Relaxed structures: P63/mmc MnSb(10-10) on P-4m2 Ga2AsP(112) [zincblende (110)]

2 cells of MnSb(10-10) on 1 of Ga2AsP(112), with [0001] along [1-10]; the film is strained by −4.0% and −4.9% in the plane and +4.9% along its normal. The learned potential PET-MAD placed the film on the substrate, for up to three pairs of terminations. DFT then relaxed up to 6 Å on each side of the interface, with the rest of the substrate held and the rest of the film rigid, and the same atoms of each slab alone.

The interface (12 As, 24 Ga, 16 Mn, 12 P and 16 Sb atoms), relaxed in r2SCAN+rVV10:
80
Lattice="5.5327 0 0 0 7.8446 0 0 0 50.4" pbc="T T F"
As 2.957 5.832 6.692
P 2.917 1.844 6.814
Ga 1.821 3.817 7.368
Ga 1.735 7.78 7.404
Ga 4.163 1.84 8.833
As 5.525 3.853 8.923
Ga 4.126 5.849 8.87
P 5.53 7.756 8.962
As 2.796 1.891 10.877
Ga 1.387 3.877 10.929
P 2.787 5.8 10.87
Ga 1.411 7.736 10.883
P 0 3.842 12.848
Ga 4.15 5.769 12.814
As 0 7.764 12.848
Ga 4.15 1.915 12.883
P 2.766 1.891 14.809
Ga 1.383 3.817 14.775
As 2.766 5.813 14.809
Ga 1.383 7.809 14.844
Ga 4.15 1.866 16.736
As 0 3.862 16.771
Ga 4.15 5.858 16.805
P 0 7.784 16.771
As 2.766 1.911 18.732
P 2.766 5.833 18.732
Ga 1.383 7.76 18.697
Ga 1.383 3.907 18.766
Ga 4.15 1.956 20.727
P 0 3.882 20.693
Ga 4.15 5.809 20.658
As 0 7.804 20.693
Ga 1.383 3.858 22.62
Ga 1.383 0.004 22.688
P 2.766 1.931 22.654
As 2.766 5.853 22.654
Ga 4.16 1.899 24.555
Ga 4.173 5.885 24.617
As 0.021 3.889 24.657
P 0.009 7.819 24.653
As 2.76 1.932 26.522
P 2.763 5.86 26.507
Ga 1.374 7.777 26.637
Ga 1.385 3.937 26.712
Ga 4.22 5.814 28.324
Ga 4.304 1.979 28.363
P 0.05 3.925 28.712
As 0.064 7.791 28.749
Sb 2.512 1.937 30.297
Sb 2.507 5.854 30.31
Mn 0.964 3.896 31.166
Mn 1.013 7.818 31.25
Mn 3.775 3.893 31.545
Mn 3.809 7.82 31.522
Sb 5.218 1.941 32.688
Sb 5.217 5.85 32.686
Sb 2.333 3.894 33.835
Sb 2.356 7.817 33.84
Mn 3.763 1.938 35.102
Mn 1.011 5.858 35.15
Mn 3.763 5.851 35.101
Mn 1.011 1.932 35.151
Sb 5.141 3.895 36.352
Sb 5.141 7.817 36.352
Sb 2.375 1.933 37.601
Sb 2.375 5.856 37.601
Mn 0.991 3.895 38.85
Mn 3.758 3.895 38.85
Mn 0.991 7.817 38.85
Mn 3.758 7.817 38.85
Sb 5.141 1.933 40.099
Sb 5.141 5.856 40.099
Sb 2.375 3.895 41.348
Sb 2.375 7.817 41.348
Mn 0.991 1.933 42.597
Mn 3.758 1.933 42.597
Mn 0.991 5.856 42.597
Mn 3.758 5.856 42.597
Sb 5.141 3.895 43.846
Sb 5.141 7.817 43.846

The strained slab of P63/mmc MnSb(10-10) alone (16 Mn and 16 Sb atoms), relaxed in r2SCAN+rVV10:
32
Lattice="5.5327 0 0 0 7.8446 0 0 0 26.88" pbc="T T F"
Sb 2.377 1.923 6.579
Sb 2.377 5.846 6.579
Mn 1.035 3.884 7.903
Mn 3.719 3.884 7.904
Mn 1.035 7.807 7.903
Mn 3.719 7.807 7.904
Sb 5.144 1.923 9.143
Sb 5.144 5.846 9.143
Sb 2.377 3.884 10.343
Sb 2.377 7.807 10.343
Mn 0.998 1.923 11.584
Mn 3.756 1.923 11.583
Mn 0.998 5.846 11.584
Mn 3.756 5.846 11.583
Sb 5.143 3.884 12.816
Sb 5.143 7.807 12.816
Sb 2.377 1.923 14.064
Sb 2.377 5.846 14.064
Mn 0.993 3.884 15.313
Mn 3.76 3.884 15.313
Mn 0.993 7.807 15.313
Mn 3.76 7.807 15.313
Sb 5.143 1.923 16.562
Sb 5.143 5.846 16.562
Sb 2.377 3.884 17.811
Sb 2.377 7.807 17.811
Mn 0.993 1.923 19.061
Mn 3.76 1.923 19.061
Mn 0.993 5.846 19.061
Mn 3.76 5.846 19.061
Sb 5.143 3.884 20.309
Sb 5.143 7.807 20.309
